Relaxed structures: amorphous Ta77La12Al11 oxide

A learned potential made each cell by melting and quenching, and DFT then relaxed it at 0 K.

A cell of the glass, with its volume free (Al4La3O68Ta23), relaxed in r2SCAN+rVV10:
98
Lattice="11.2116 0 0 0 11.2116 0 0 0 11.2116" pbc="T T T"
O 3.757 3.39 0.181
O 6.62 5.431 0.53
Ta 8.622 5.423 0.824
O 4.354 9.548 0.827
O 9.068 1.665 0.915
O 10.531 4.919 0.855
Ta 4.337 1.909 1.091
O 6.39 1.852 1.13
Ta 2.548 4.801 1.07
Al 2.057 10.426 1.308
O 2.929 0.744 1.487
O 1.538 6.326 1.722
La 0.108 1.925 1.804
O 1.79 3.414 1.905
O 1.79 8.836 2.071
O 7.869 10.924 2.11
Ta 7.842 1.753 2.338
O 6.722 8.381 2.258
Al 5.102 9.061 2.336
O 8.161 3.67 2.428
O 0.645 10.975 2.351
O 3.622 5.368 2.612
O 8.689 6.195 2.621
O 4.549 2.732 2.759
O 9.9 8.911 2.968
Ta 8.084 9.379 3.047
Ta 2.431 7.24 3.133
O 4.124 7.928 3.187
Al 0.346 9.463 3.196
O 5.171 10.56 3.268
O 9.579 1.252 3.523
O 10.924 3.805 3.565
Al 4.582 4.238 3.584
O 6.132 4.979 3.599
Ta 7.9 5.06 3.905
O 6.972 1.472 4.131
O 1.375 8.481 4.358
O 7.387 9.98 4.676
Ta 5.816 0.066 4.827
O 4.133 1.165 4.834
O 0.89 1.72 4.757
O 2.36 6.183 4.81
O 11.076 10.286 5.002
Ta 10.35 0.808 5.111
O 8.516 3.741 5.164
Ta 0.042 3.795 5.312
O 4.203 4.069 5.317
O 7.621 6.39 5.306
Ta 2.647 1.603 5.792
O 10.676 5.48 5.87
O 1.865 3.694 6.027
O 8.727 0.592 6.118
O 2.132 11.084 6.138
Ta 1.231 9.283 6.201
O 5.128 10.019 6.162
O 10.29 2.433 6.284
Ta 3.158 5.352 6.281
Ta 7.983 2.359 6.424
O 4.833 6.587 6.413
O 11.134 7.985 6.543
O 6.168 1.661 6.618
O 2.852 8.418 6.656
O 6.517 4.252 6.868
Ta 6.779 6.195 6.982
Ta 4.658 8.595 7.32
O 3.518 1.954 7.423
O 6.521 8.099 7.548
O 1.772 6.068 7.644
Ta 10.532 6.456 7.561
O 8.666 6.576 7.64
Ta 5.081 3.082 7.691
O 3.882 4.587 8.014
O 0.745 10.004 7.98
O 8.414 2.56 8.15
O 10.773 4.822 8.544
O 4.368 9.781 8.787
O 4.211 7.19 8.877
O 6.549 5.823 8.955
O 10.644 7.691 9.061
O 5.767 2.788 9.3
Ta 2.562 6.329 9.387
La 8.325 8.504 9.447
Ta 0.434 9.373 9.696
O 1.747 7.826 9.974
O 7.024 10.538 10.001
O 9.964 10 10.127
La 7.732 1.693 10.191
Ta 10.761 4.145 10.332
Ta 5.23 10.133 10.423
O 8.798 4.051 10.538
O 1.523 4.986 10.471
Ta 5.637 6.368 10.459
O 0.045 2.443 10.582
O 6.106 8.162 10.599
O 4.799 0.685 10.741
O 1.512 10.348 10.866
O 3.823 5.94 10.981
O 8.782 6.958 11.097

A cell of the glass, with its volume free (Al3La3O69Ta24), relaxed in r2SCAN+rVV10:
99
Lattice="10.7752 0 0 0 10.7752 0 0 0 10.7752" pbc="T T T"
O 6.247 5.05 0.071
Ta 8.182 8.541 0.079
O 2.089 1.977 0.22
O 9.015 5.522 0.312
O 3.994 6.619 0.417
Ta 3.058 0.288 0.487
O 3.802 9.078 0.546
O 10.76 3.565 0.703
Ta 9.224 2.383 0.767
O 6.619 8.046 1.241
O 4.335 4.109 1.297
O 9.679 0.577 1.437
O 4.536 0.85 1.357
O 1.026 5.817 1.442
O 9.476 8.676 1.503
O 7.273 2.663 1.559
Ta 0.271 9.691 1.637
Ta 4.864 7.59 1.825
Ta 6.387 4.284 1.903
O 1.95 0.159 2.117
La 2.036 3.601 2.08
O 1.283 8.258 2.324
O 5.289 5.988 2.704
O 9.358 2.567 2.836
Al 9.383 0.753 3.299
La 5.797 1.071 3.302
O 5.444 3.406 3.333
O 7.583 5.037 3.261
Ta 1.102 6.582 3.295
O 3.818 8.213 3.254
O 2.806 5.587 3.359
O 7.907 10.554 3.408
O 0.161 4.755 3.539
O 10.765 10.373 3.495
O 0.976 2.134 3.738
O 10.099 7.213 3.725
Al 4.318 4.761 3.864
O 3.638 0.259 4.055
Ta 1.746 0.374 4.134
O 5.64 9.547 4.332
Ta 10.186 3.332 4.482
O 3.211 3.377 4.486
O 7.293 7.464 4.589
O 9.578 1.4 5.015
O 1.947 9.42 5.032
Ta 7.473 9.468 5.023
Ta 7.434 5.694 5.078
Ta 3.881 9.106 5.05
O 5.412 5.169 5.219
O 1.285 6.852 5.224
O 8.477 3.649 5.427
O 9.294 9.13 5.502
O 7.064 0.633 5.601
Ta 10.286 7.479 5.626
O 1.92 1.15 5.957
O 0.652 3.646 5.95
O 9.145 6.039 6.013
O 4.23 7.51 6.12
Ta 2.458 3.158 6.166
Ta 8.329 1.776 6.529
O 3.907 10.191 6.659
O 3.246 4.762 6.797
O 6.772 9.04 6.765
O 4.068 2.129 6.979
Ta 4.802 5.912 7
O 6.736 6.022 6.995
O 7.046 2.884 7.505
O 10.752 7.876 7.474
O 9.819 2.026 7.611
Ta 2.491 0.178 7.663
O 8.248 0.175 7.858
O 0.595 10.545 8.046
O 1.861 2.274 8.141
Ta 5.363 2.34 8.288
O 5.339 4.45 8.427
O 2.39 8.995 8.38
Ta 6.71 9.645 8.541
O 5.826 0.579 8.589
Al 9.817 0.534 8.669
O 4.041 6.377 8.811
La 7.879 4.952 8.996
O 5.018 8.81 8.952
O 10.763 4.574 9.108
Ta 0.444 8.707 9.068
O 7.531 7.858 9.195
O 3.317 0.413 9.33
Ta 1.009 2.954 9.648
Ta 3.462 8.007 9.701
O 9.664 9.753 9.667
O 4.588 2.772 9.944
O 1.584 7.225 9.886
O 10.43 1.595 10.01
O 8.259 2.94 10.058
O 9.98 7.467 10.062
O 2.367 4.399 10.2
Ta 4.307 4.7 10.218
O 7.313 10.114 10.438
Ta 0.016 5.788 10.632
O 1.268 9.837 10.753

A cell of the glass, with its volume free (Al4La4O72Ta24), relaxed in r2SCAN+rVV10:
104
Lattice="11.4514 0 0 0 11.4514 0 0 0 11.4514" pbc="T T T"
O 7.45 3.039 0.018
O 4.429 9.04 0.05
Ta 3.211 10.759 0.146
Ta 2.077 2.862 0.235
O 10.351 9.996 0.246
O 0.386 1.901 0.273
O 7.68 5.52 0.859
O 3.517 3.975 1.003
O 1.086 4.449 1.092
Ta 0.562 9.527 1.207
O 7.67 10.58 1.182
O 8.728 8.015 1.477
O 2.55 9.374 1.538
O 9.34 3.773 1.631
O 4.064 0.025 1.692
O 9.854 1.046 1.696
Ta 7.273 3.867 1.752
Ta 4.475 8.215 1.813
Al 0.158 1.4 2.015
O 6.056 7.293 1.992
O 1.968 1.984 2.06
O 3.34 6.737 2.052
O 0.454 11.108 2.148
Ta 2.466 5.031 2.203
Ta 8.334 0.341 2.412
O 11.236 8.371 2.476
O 7.475 2.068 2.693
O 5.592 3.636 2.7
Ta 7.943 6.836 2.725
O 4.847 9.415 3.207
O 7.705 4.95 3.385
O 1.085 5.983 3.393
O 0.067 2.355 3.641
Ta 4.093 11.268 3.607
O 9.762 6.402 3.655
O 2.638 4.002 3.769
O 2.169 0.212 3.938
O 4.001 1.768 3.931
O 8.671 10.889 3.94
O 5.95 0.387 4.017
Ta 11.432 7.261 3.999
Ta 1.975 2.234 4.113
Ta 5.886 2.429 4.142
O 7.54 7.877 4.145
La 9.573 3.832 4.494
O 1.224 8.807 4.526
O 7.573 2.578 5.145
La 6.881 9.819 5.173
O 3.722 10.44 5.338
O 5.049 3.344 5.55
Ta 1.755 10.29 5.459
O 0.274 11.389 5.722
O 1.873 2.302 5.981
O 11.368 7.009 5.963
O 5.372 8.296 6.074
O 9.877 2.234 6.475
O 2.792 7.016 6.59
O 7.67 0.283 6.775
Al 8.015 2.037 6.81
O 8.864 4.658 6.811
Al 10.978 0.897 6.938
O 5.484 5.583 7.036
O 8.32 8.98 7.136
O 1.725 9.476 7.165
Ta 4.549 7.274 7.279
Ta 1.099 7.652 7.33
Ta 4.836 3.832 7.397
O 3.015 4.366 7.391
O 0.26 3.94 7.538
O 6.489 2.715 7.566
Ta 1.853 2.919 7.959
La 8.179 6.732 8.044
O 10.04 11.283 7.976
Ta 8.272 10.549 8.127
O 3.722 2.035 8.197
Ta 9.949 3.926 8.213
O 0.643 1.382 8.252
O 11.119 8.421 8.435
O 6.32 10.258 8.515
O 8.596 2.351 8.595
O 6.073 7.498 8.692
O 3.82 8.378 8.712
O 10.237 5.75 8.761
O 1.278 6.583 8.897
O 5.38 4.098 9.297
Ta 6.906 3.017 9.547
Al 4.318 1.127 9.586
Ta 5.377 9.097 9.618
O 8.133 4.709 9.662
O 1.895 3.353 9.84
Ta 11.186 7.194 9.943
O 4.168 10.816 9.869
O 5.971 1.457 9.975
O 8.56 10.732 10.026
O 9.265 7.944 10.089
La 10.738 0.503 10.244
O 10.315 3.374 10.154
O 6.816 8.726 10.831
O 3.229 1.331 11.015
O 1.419 10.731 11.081
O 0.714 8.085 11.237
Ta 9.355 4.544 11.309
O 10.478 5.972 11.399
Ta 8.556 9.195 11.411
